Relaxed point defects in LaAu2In4 (Pnma)

Each is one defect in a periodic cell, named by the atoms that it adds and removes. Nearby atoms may have rearranged, and its site needn't be the most stable one. Unless it was free, the lattice is the bulk crystal's, which may come from another functional.

One interstitial H atom (Au16HIn32La8), relaxed in r2SCAN with the lattice free:
57
Lattice="-18.708 0 -7.4308 18.712 -4.7277 -0.0101 -37.424 0 0.0201" pbc="T T T"
In -48.164 -1.18 -7.361
In -8.052 -3.554 -7.333
La -34.777 -3.55 -7.286
In -26.764 -3.535 -7.323
La -16.065 -3.539 -7.296
Au -32.117 -1.18 -7.207
Au -13.5 -1.18 -7.196
In -19.344 -3.542 -6.352
In -38.056 -3.547 -6.342
In -24.576 -1.18 -6.212
In -43.312 -1.18 -6.065
In -12.9 -3.56 -5.72
In -31.612 -3.529 -5.71
Au -27.451 -1.18 -5.653
Au -36.716 -1.18 -5.631
Au -18.021 -1.18 -5.639
In -3.523 -3.551 -5.452
Au -46.056 -1.18 -5.523
In -22.235 -3.538 -5.442
In -33.968 -1.18 -5.036
In -15.292 -1.18 -5.015
In -28.728 -3.551 -4.831
In -10.016 -3.538 -4.841
H -26.494 -1.18 -4.133
Au -41.439 -1.18 -3.955
Au -22.812 -1.18 -3.966
La -6.768 -3.64 -3.866
In -17.436 -3.546 -3.851
In 1.276 -3.542 -3.861
La -25.48 -3.449 -3.856
In -38.65 -1.18 -3.592
La -30.648 -1.18 -3.55
In -19.975 -1.18 -3.604
La -11.988 -1.18 -3.584
Au -14.63 -3.544 -3.488
Au 4.082 -3.545 -3.499
In -8.65 -1.18 -2.663
In -3.41 -3.55 -2.428
In -22.122 -3.538 -2.418
In -27.395 -1.18 -2.186
Au 8.689 -3.581 -1.965
Au -10.023 -3.508 -1.955
In -33.882 -1.18 -2.014
In -15.15 -1.18 -1.996
Au -0.665 -3.554 -1.824
Au -19.377 -3.534 -1.814
In -5.771 -1.18 -1.795
In -24.438 -1.18 -1.662
In -12.777 -3.557 -1.32
In 5.935 -3.532 -1.331
In -18.034 -1.18 -1.101
In 0.665 -1.18 -1.11
Au -5.243 -3.536 -0.251
Au -23.955 -3.553 -0.241
In -10.636 -1.18 -0.222
La -2.593 -1.18 -0.187
La -21.304 -1.18 -0.13

One interstitial C atom (Au24CIn48La12), relaxed in r2SCAN with the lattice free:
85
Lattice="-0.0096 9.4018 -7.4983 0.0035 -14.1017 0.001 -18.8099 -28.1989 -0.018" pbc="T T T"
La -16.251 -17.598 -7.466
In -8.104 -3.497 -7.468
La -16.148 -27.026 -7.359
La -16.144 -22.305 -7.377
Au -13.506 -20.005 -7.352
Au -13.497 -15.198 -7.399
In -8.129 -12.892 -7.4
In -8.059 -8.242 -7.308
Au -13.493 -24.685 -7.236
In -0.687 -3.509 -6.478
In -0.655 1.191 -6.456
In -0.653 5.899 -6.435
In -5.923 -10.566 -6.191
In -5.885 -5.873 -6.204
In -5.885 -1.143 -6.203
In -13.39 -17.589 -5.936
In -12.976 -12.952 -5.771
Au -18.119 -34.041 -5.718
Au -18.117 -29.362 -5.737
Au -18.131 -24.661 -5.698
In -12.966 -22.296 -5.746
Au -8.635 -15.179 -5.655
Au -8.702 -10.568 -5.593
Au -8.642 -5.929 -5.647
In -3.539 -8.21 -5.514
In -3.535 -3.511 -5.539
In -3.56 1.188 -5.528
In -15.371 -29.39 -5.112
In -15.37 -24.663 -5.107
In -15.381 -19.935 -5.108
In -10.058 -22.309 -4.792
In -9.696 -17.601 -4.801
In -10.071 -12.921 -4.816
C -11.797 -17.601 -4.535
In -17.686 -31.706 -3.956
Au -4.075 -10.56 -4.012
Au -4.043 -5.862 -4.01
Au -4.04 -1.163 -4.004
In -17.56 -27.004 -3.926
In -17.56 -22.312 -3.933
La -6.611 -17.617 -3.949
La -6.727 -12.911 -3.921
La -6.707 -8.204 -3.912
La -12.059 -19.765 -3.692
In -1.264 -10.562 -3.655
In -1.241 -1.146 -3.654
Au -14.75 -27.012 -3.552
La -12.1 -24.666 -3.613
Au -14.752 -22.305 -3.566
La -12.074 -15.461 -3.648
In -1.239 -5.874 -3.634
Au -14.949 -31.727 -3.417
In -8.74 -19.935 -2.694
In -8.742 -15.295 -2.699
In -8.764 -10.547 -2.7
In -3.449 -12.906 -2.466
In -3.446 -8.209 -2.462
In -3.432 -3.519 -2.472
In -15.281 -29.338 -2.056
In -15.275 -24.646 -2.076
In -15.235 -34.106 -2.017
Au -10.092 -22.3 -1.904
Au -10.083 -12.916 -1.939
Au -0.691 -8.189 -1.873
Au -0.69 1.184 -1.868
In -5.823 -19.958 -1.762
In -5.832 -15.268 -1.768
In -5.841 -10.559 -1.766
Au -0.716 -3.536 -1.829
Au -10.049 -17.612 -1.722
In -12.843 -27.042 -1.399
In -12.855 -22.251 -1.386
In -12.866 -31.759 -1.263
In -18.17 -38.731 -1.159
In -18.135 -34.065 -1.098
In -18.172 -29.393 -1.13
Au -5.264 -17.619 -0.269
Au -5.309 -12.913 -0.263
Au -5.311 -8.202 -0.278
La -2.652 -15.275 -0.218
La -2.648 -10.551 -0.22
La -2.644 -5.857 -0.185
In -10.654 -29.334 -0.119
In -10.658 -24.66 -0.141
In -10.663 -19.992 -0.114

One interstitial N atom (Au24In48La12N), relaxed in r2SCAN with the lattice free:
85
Lattice="0.0062 9.3931 -7.4989 -0.001 -14.0898 -0.0005 -18.8068 -28.1809 0.0139" pbc="T T T"
La -16.108 -27.018 -7.318
La -16.126 -22.312 -7.315
La -16.003 -17.609 -7.306
In -8.145 -12.915 -7.33
In -8.145 -8.228 -7.34
In -8.245 -3.53 -7.319
Au -13.475 -24.662 -7.226
Au -13.441 -19.963 -7.237
Au -13.443 -15.267 -7.227
N -2.345 -3.534 -6.617
In -0.65 1.168 -6.475
In -0.242 -3.532 -6.441
In -0.666 5.879 -6.435
In -5.973 -15.281 -6.156
In -5.956 -10.57 -6.162
In -5.955 -5.86 -6.147
Au -18.104 -24.655 -5.653
In -12.952 -22.31 -5.717
In -12.933 -17.618 -5.706
In -12.938 -12.921 -5.724
Au -18.048 -34.136 -5.574
Au -18.049 -29.282 -5.593
Au -8.717 -10.568 -5.57
Au -8.706 -19.958 -5.533
Au -8.715 -15.283 -5.547
In -3.554 -8.179 -5.489
In -3.544 1.154 -5.52
In -3.993 -3.55 -5.291
In -15.291 -29.347 -5.032
In -15.328 -24.659 -5.048
In -15.288 -19.978 -5.037
In -10.046 -22.312 -4.785
In -10.084 -17.617 -4.779
In -10.05 -12.926 -4.805
Au -4.079 -10.554 -4.032
In -17.468 -26.977 -3.924
Au -4.076 -15.22 -3.929
La -6.734 -12.922 -3.889
La -6.722 -8.212 -3.905
Au -4.055 -5.936 -3.852
In -17.528 -22.337 -3.844
La -6.847 -17.621 -3.799
In -17.493 -31.719 -3.745
La -12.052 -24.663 -3.563
In -1.261 -10.549 -3.646
In -1.25 -5.882 -3.593
In -1.246 -1.189 -3.617
Au -14.71 -31.708 -3.475
Au -14.676 -27.001 -3.471
Au -14.716 -22.321 -3.471
La -12.055 -19.974 -3.526
La -12.063 -15.258 -3.529
In -8.729 -10.564 -2.673
In -8.759 -20.003 -2.612
In -8.763 -15.233 -2.635
In -3.471 -12.875 -2.491
In -3.448 -8.304 -2.363
In -3.428 -3.47 -2.331
In -15.244 -34.061 -1.973
In -15.234 -29.353 -1.973
In -15.225 -24.66 -1.979
Au -0.652 1.175 -2.005
Au -10.097 -22.336 -1.872
Au -10.083 -17.618 -1.888
Au -10.11 -12.892 -1.914
Au -0.692 -8.242 -1.856
Au -0.675 -3.516 -1.798
In -5.858 -19.976 -1.694
In -5.855 -15.283 -1.715
In -5.823 -10.539 -1.743
In -12.847 -31.714 -1.277
In -12.83 -27 -1.277
In -12.852 -22.315 -1.281
In -18.143 -38.771 -1.051
In -18.162 -34.073 -1.042
In -18.142 -29.328 -1.039
Au -5.499 -12.908 -0.321
Au -5.341 -17.609 -0.207
Au -5.341 -8.234 -0.198
La -2.693 -5.872 -0.15
In -10.644 -29.369 -0.101
In -10.643 -24.653 -0.119
In -10.668 -19.965 -0.096
La -2.642 -15.003 -0.049
La -2.633 -10.827 -0.01

One interstitial B atom (Au24BIn48La12), relaxed in r2SCAN with the lattice free:
85
Lattice="-0.0036 9.4317 -7.4719 -0.0034 -14.1455 0.0025 -18.7819 -28.2956 -0.009" pbc="T T T"
In -8.136 -12.974 -7.374
In -8.107 -3.546 -7.419
La -16.149 -27.118 -7.338
La -16.197 -22.405 -7.293
La -16.128 -17.687 -7.308
Au -13.45 -15.321 -7.267
Au -13.515 -24.775 -7.249
Au -13.503 -20.034 -7.238
In -8.011 -8.252 -7.133
In -0.659 -3.524 -6.45
In -0.674 1.165 -6.406
In -0.663 5.892 -6.383
In -5.938 -10.597 -6.168
In -5.926 -5.943 -6.214
In -5.926 -1.146 -6.2
In -12.981 -22.411 -5.761
In -12.974 -17.677 -5.759
In -12.96 -12.97 -5.758
Au -18.116 -34.181 -5.69
Au -18.089 -29.472 -5.688
Au -18.11 -24.775 -5.682
Au -8.681 -15.328 -5.553
Au -8.708 -10.63 -5.558
Au -8.699 -20.036 -5.534
In -3.524 -3.538 -5.519
In -3.569 1.193 -5.496
In -3.517 -8.273 -5.441
In -15.337 -29.451 -5.081
In -15.346 -24.766 -5.056
In -15.366 -20.068 -5.064
In -10.082 -22.409 -4.852
In -10.054 -17.679 -4.929
In -10.063 -12.975 -4.863
La -6.645 -17.688 -4.002
Au -4.094 -10.613 -3.974
Au -4.061 -5.897 -4.026
Au -4.036 -1.18 -4.027
In -17.601 -31.835 -3.919
In -17.521 -27.107 -3.904
In -17.526 -22.421 -3.878
La -6.761 -12.975 -3.897
La -6.736 -8.244 -3.857
Au -14.818 -31.829 -3.602
La -12.05 -24.766 -3.58
La -12.068 -20.033 -3.592
La -12.046 -15.337 -3.577
In -1.277 -10.615 -3.633
In -1.25 -5.922 -3.621
In -1.235 -1.156 -3.622
Au -14.7 -27.122 -3.505
Au -14.716 -22.408 -3.5
In -8.698 -19.952 -2.674
In -8.69 -15.415 -2.672
In -8.754 -10.616 -2.662
In -3.398 -3.545 -2.492
In -3.458 -12.979 -2.447
In -3.449 -8.237 -2.429
In -15.26 -34.182 -2.026
In -15.249 -29.48 -2.022
In -15.224 -24.769 -2.01
Au -10.063 -22.348 -1.96
Au -10.468 -17.687 -1.965
Au -10.068 -13.022 -1.962
B -8.298 -17.688 -1.929
Au -0.692 1.181 -1.868
In -5.795 -20.03 -1.752
In -5.781 -15.328 -1.772
Au -0.694 -8.264 -1.835
Au -0.685 -3.534 -1.815
In -5.847 -10.621 -1.747
In -13.113 -31.835 -1.342
In -12.839 -27.122 -1.326
In -12.837 -22.397 -1.337
In -18.131 -38.915 -1.115
In -18.132 -34.198 -1.115
In -18.125 -29.463 -1.116
Au -5.138 -17.697 -0.255
Au -5.296 -12.966 -0.253
Au -5.311 -8.245 -0.261
La -2.647 -15.344 -0.183
La -2.676 -10.608 -0.205
La -2.635 -5.884 -0.176
In -10.675 -29.441 -0.086
In -10.626 -24.756 -0.146
In -10.686 -20.082 -0.093

One interstitial Zn atom (Au24In48La12Zn), relaxed in r2SCAN with the lattice free:
85
Lattice="-0.0357 9.4078 -7.5388 0.0004 -14.1135 -0.0027 -18.7136 -28.2264 -0.098" pbc="T T T"
In -8.195 -12.925 -7.482
In -8.161 -8.237 -7.477
In -8.18 -3.532 -7.467
La -16.053 -27.053 -7.391
La -16.069 -22.398 -7.398
La -16.056 -17.592 -7.376
Au -13.454 -24.701 -7.348
Au -13.437 -19.996 -7.317
Au -13.45 -15.283 -7.337
In -0.713 1.125 -6.6
In -0.705 -3.468 -6.503
In -0.693 5.867 -6.389
In -5.95 -10.583 -6.291
In -5.994 -5.872 -6.292
In -6.002 -1.182 -6.349
Au -18.063 -24.751 -5.83
In -12.914 -22.355 -5.843
In -12.913 -17.636 -5.828
In -12.917 -12.931 -5.827
Au -18.102 -34.075 -5.693
Au -18.012 -29.395 -5.681
Au -8.723 -19.997 -5.665
Au -8.717 -15.28 -5.677
Au -8.696 -10.586 -5.699
In -3.634 -3.466 -5.67
In -3.645 1.14 -5.705
In -3.615 -8.256 -5.579
Zn -1.968 -1.14 -5.432
In -15.276 -29.39 -5.094
In -15.308 -24.712 -5.125
In -15.311 -19.992 -5.143
In -10.035 -22.36 -4.916
In -10.04 -17.637 -4.908
In -10.035 -12.924 -4.901
Au -4.23 -15.326 -4.063
Au -4.082 -10.632 -4.057
Au -4.109 -5.803 -4.128
In -17.5 -26.997 -4.002
In -17.482 -22.348 -3.997
La -6.759 -17.633 -3.997
La -6.729 -12.952 -4.013
La -6.739 -8.219 -4.008
In -17.48 -31.804 -3.947
La -12.041 -24.698 -3.652
La -12.018 -19.996 -3.674
La -12.022 -15.283 -3.653
In -1.251 -10.581 -3.712
Au -14.663 -31.75 -3.577
Au -14.671 -27.046 -3.557
Au -14.672 -22.353 -3.599
In -1.299 -5.853 -3.598
In -0.955 -1.194 -3.123
In -8.747 -15.279 -2.763
In -8.766 -10.587 -2.794
In -8.732 -19.996 -2.75
In -3.394 -13.082 -2.616
In -3.491 -8.118 -2.59
In -3.405 -3.489 -2.519
In -15.158 -34.118 -2.079
In -15.183 -24.687 -2.054
In -15.154 -29.402 -2.022
Au -10.085 -22.345 -2.005
Au -10.067 -17.639 -1.997
Au -10.077 -12.936 -1.981
In -5.946 -10.595 -1.878
Au -0.732 -8.233 -1.915
In -5.836 -19.962 -1.84
In -5.89 -15.3 -1.796
Au -0.619 1.237 -1.764
Au -0.625 -3.588 -1.7
In -12.812 -31.75 -1.383
In -12.813 -27.054 -1.364
In -12.818 -22.343 -1.378
In -18.034 -34.165 -1.171
In -18.085 -38.757 -1.117
In -17.963 -29.399 -0.933
La -2.844 -10.607 -0.656
Au -5.325 -12.939 -0.382
Au -5.363 -8.232 -0.387
Au -5.304 -17.634 -0.321
In -10.608 -29.416 -0.192
In -10.607 -24.693 -0.205
In -10.614 -19.98 -0.202
La -2.67 -5.846 -0.235
La -2.694 -15.301 -0.129

One interstitial O atom (Au24In48La12O), relaxed in r2SCAN with the lattice free:
85
Lattice="0.0065 9.3965 -7.4819 0.0006 -14.096 -0.0019 -18.8153 -28.1914 0.0151" pbc="T T T"
La -16.117 -27.032 -7.306
La -16.13 -22.329 -7.308
La -15.972 -17.625 -7.341
In -8.145 -12.924 -7.331
In -8.143 -8.241 -7.348
In -8.207 -3.534 -7.329
Au -13.485 -24.678 -7.225
Au -13.456 -19.983 -7.239
Au -13.455 -15.276 -7.226
O -2.308 -3.54 -6.525
In -0.184 -3.535 -6.5
In -0.646 1.161 -6.467
In -0.661 5.87 -6.428
In -5.99 -15.279 -6.152
In -5.95 -10.585 -6.162
In -5.973 -5.885 -6.148
In -12.954 -22.327 -5.726
In -12.94 -17.631 -5.717
In -12.948 -12.93 -5.723
Au -18.077 -34.147 -5.575
Au -18.071 -29.304 -5.593
Au -18.115 -24.673 -5.65
Au -8.715 -10.579 -5.581
Au -8.722 -19.975 -5.542
Au -8.731 -15.285 -5.543
In -3.549 -8.203 -5.485
In -3.543 1.151 -5.508
In -4.05 -3.551 -5.287
In -15.31 -29.369 -5.039
In -15.342 -24.678 -5.048
In -15.312 -19.986 -5.047
In -10.048 -22.334 -4.795
In -10.095 -17.629 -4.814
In -10.059 -12.925 -4.805
Au -4.072 -10.577 -4.021
In -17.491 -26.999 -3.906
La -6.743 -12.93 -3.888
La -6.722 -8.23 -3.912
Au -4.048 -5.939 -3.879
Au -4.063 -1.136 -3.943
In -17.504 -31.737 -3.752
In -17.541 -22.348 -3.849
La -6.896 -17.633 -3.789
La -12.067 -24.675 -3.571
In -1.261 -10.573 -3.646
In -1.255 -5.881 -3.599
In -1.247 -1.192 -3.615
Au -14.712 -31.733 -3.488
Au -14.69 -27.019 -3.472
Au -14.726 -22.328 -3.493
La -12.058 -19.99 -3.55
La -12.067 -15.27 -3.549
In -8.74 -10.57 -2.685
In -8.763 -20.035 -2.62
In -8.77 -15.235 -2.631
In -3.469 -12.898 -2.464
In -3.453 -8.31 -2.37
In -3.428 -3.479 -2.334
In -15.25 -34.082 -1.986
In -15.235 -29.386 -1.993
In -15.23 -24.661 -1.994
Au -0.663 1.167 -1.966
Au -10.109 -22.356 -1.88
Au -10.075 -17.639 -1.918
Au -10.104 -12.895 -1.911
Au -0.7 -8.246 -1.866
Au -0.677 -3.522 -1.802
In -5.848 -19.99 -1.716
In -5.843 -15.292 -1.731
In -5.828 -10.557 -1.748
In -12.823 -27.019 -1.298
In -12.864 -22.324 -1.296
In -12.841 -17.64 -1.298
In -18.145 -38.774 -1.074
In -18.167 -34.091 -1.056
In -18.143 -29.36 -1.059
Au -5.444 -12.921 -0.314
Au -5.334 -17.623 -0.219
Au -5.336 -8.246 -0.213
La -2.684 -5.886 -0.16
In -10.656 -29.391 -0.12
In -10.654 -24.668 -0.131
In -10.679 -19.979 -0.114
La -2.635 -15.062 -0.049
La -2.632 -10.791 -0.021

One interstitial P atom (Au24In48La12P), relaxed in r2SCAN with the lattice free:
85
Lattice="0.0383 9.5124 -7.4403 0.0041 -14.277 -0.0104 -18.7878 -28.5486 0.0818" pbc="T T T"
La -16.094 -27.349 -7.274
La -16.223 -17.914 -7.334
In -8.082 -13.09 -7.266
In -8.077 -8.348 -7.276
In -8.096 -3.581 -7.266
Au -13.413 -25.005 -7.167
La -16.207 -22.561 -7.208
Au -13.44 -20.241 -7.182
Au -13.423 -15.477 -7.191
In -0.628 -3.601 -6.273
In -0.635 1.102 -6.241
In -5.982 -15.482 -6.146
In -5.931 -10.71 -6.101
In -5.952 -5.956 -6.124
Au -17.959 -29.773 -5.693
Au -18.003 -25.107 -5.708
In -12.895 -22.615 -5.708
In -12.909 -17.854 -5.731
In -12.908 -13.097 -5.689
Au -8.698 -20.237 -5.496
Au -8.723 -15.463 -5.494
Au -8.693 -10.705 -5.491
In -3.617 -8.327 -5.378
In -3.562 -3.636 -5.441
In -3.551 1.188 -5.413
In -0.674 5.757 -5.377
Au -17.956 -34.371 -5.337
In -15.248 -29.759 -5.049
In -15.272 -24.933 -4.997
In -15.205 -20.221 -4.979
In -10.019 -22.61 -4.787
In -10.029 -17.856 -4.797
In -10.028 -13.078 -4.784
Au -4.204 -15.481 -3.973
In -1.453 -1.404 -4.027
La -6.734 -17.857 -3.862
La -6.719 -13.099 -3.858
Au -4.118 -10.73 -3.916
Au -4.171 -5.958 -3.916
In -17.351 -32.107 -3.757
In -17.409 -27.185 -3.786
La -6.729 -8.328 -3.829
In -1.324 -10.899 -3.602
In -1.38 -5.98 -3.627
Au -14.614 -27.356 -3.475
La -12.013 -24.988 -3.531
La -11.998 -20.23 -3.527
Au -14.565 -17.852 -3.462
La -12.007 -15.482 -3.55
Au -14.527 -22.605 -3.414
In -17.283 -22.409 -3.353
In -8.702 -20.231 -2.592
In -8.714 -15.476 -2.602
In -8.709 -10.731 -2.595
In -3.46 -13.151 -2.393
In -3.529 -3.59 -2.4
In -3.485 -8.329 -2.34
In -15.115 -29.759 -2.012
In -18.063 -29.563 -2.006
In -15.185 -24.998 -1.965
Au -0.773 -3.716 -2.044
In -15.17 -34.451 -1.948
Au -10.009 -22.624 -1.896
Au -10.034 -17.849 -1.893
Au -10.044 -13.104 -1.888
In -5.823 -20.233 -1.659
In -5.839 -15.472 -1.681
Au -0.73 -12.977 -1.679
In -5.828 -10.713 -1.689
Au -0.773 -8.313 -1.697
In -12.802 -27.377 -1.289
In -12.784 -17.854 -1.254
In -12.749 -22.605 -1.242
In -18.097 -39.188 -1.149
In -18.103 -34.488 -1.114
Au -5.291 -17.846 -0.208
La -2.532 -15.523 -0.186
Au -5.318 -13.082 -0.222
Au -5.313 -8.333 -0.187
In -10.654 -29.739 -0.113
In -10.65 -24.997 -0.123
In -10.64 -20.229 -0.112
La -2.637 -10.739 -0.114
La -2.514 -5.896 -0.044
P -18.782 -30.928 0.073

One interstitial F atom (Au24FIn48La12), relaxed in r2SCAN with the lattice free:
85
Lattice="0.007 9.4287 -7.5132 -0.0017 -14.1397 0.0041 -18.7031 -28.2817 0.0248" pbc="T T T"
In -8.133 -3.531 -7.465
In -8.12 -12.947 -7.359
La -16.063 -27.109 -7.319
La -16.054 -22.398 -7.292
La -16.039 -17.686 -7.31
In -8.152 -8.318 -7.298
Au -13.406 -24.759 -7.223
Au -13.398 -20.036 -7.24
Au -13.407 -15.336 -7.237
In -0.609 -3.557 -6.483
In -0.612 5.901 -6.458
In -5.952 -6.031 -6.37
In -0.65 1.174 -6.431
In -5.892 -1.073 -6.265
In -5.957 -10.647 -6.192
Au -18.018 -29.467 -5.667
Au -18.014 -24.755 -5.657
In -12.893 -22.388 -5.72
In -12.877 -17.683 -5.732
In -12.907 -12.987 -5.735
Au -17.998 -34.174 -5.643
Au -8.683 -20.044 -5.573
Au -8.653 -15.336 -5.593
Au -8.705 -10.632 -5.533
In -3.407 -3.537 -5.506
In -3.536 1.175 -5.49
In -3.399 -8.253 -5.387
In -15.274 -29.462 -5.04
In -15.269 -24.756 -5.029
In -15.253 -20.046 -5.034
In -10.014 -22.389 -4.769
In -9.979 -17.679 -4.777
In -10.029 -12.998 -4.822
La -6.577 -17.737 -4.396
Au -4.076 -5.874 -4.061
Au -4.051 -10.61 -4.011
Au -4.039 -1.202 -4.032
In -17.482 -31.814 -3.868
In -17.463 -27.115 -3.878
In -17.463 -22.403 -3.862
La -6.728 -12.977 -3.928
La -6.675 -8.216 -3.95
La -12.009 -24.76 -3.572
In -1.243 -10.611 -3.617
In -1.25 -5.901 -3.626
In -1.242 -1.186 -3.626
Au -14.675 -31.822 -3.504
Au -14.66 -27.115 -3.482
Au -14.658 -22.398 -3.476
La -11.999 -20.025 -3.539
La -12.013 -15.343 -3.539
In -8.679 -20 -2.657
In -8.701 -15.319 -2.678
In -8.691 -10.58 -2.655
In -3.455 -12.963 -2.422
In -3.436 -8.233 -2.405
In -3.483 -3.552 -2.425
F -6.942 -17.479 -2.247
In -15.169 -34.177 -1.969
In -15.179 -29.473 -1.974
In -15.164 -24.757 -1.973
Au -10.05 -22.373 -1.891
Au -10.084 -12.929 -1.942
Au -0.693 1.163 -1.86
In -5.778 -20.03 -1.769
Au -10.141 -17.671 -1.841
In -5.77 -15.289 -1.814
In -5.782 -10.61 -1.778
Au -0.684 -8.256 -1.82
Au -0.723 -3.549 -1.846
In -12.877 -31.83 -1.272
In -12.815 -27.109 -1.288
In -12.806 -22.405 -1.288
In -18.05 -38.905 -1.056
In -18.054 -34.174 -1.055
In -18.068 -29.476 -1.05
Au -5.288 -8.239 -0.257
La -2.708 -15.351 -0.154
Au -5.271 -12.92 -0.179
In -10.596 -29.464 -0.122
In -10.609 -24.735 -0.115
In -10.605 -20.043 -0.113
La -2.637 -10.61 -0.14
La -2.65 -5.88 -0.116
Au -5.119 -17.806 -0.048
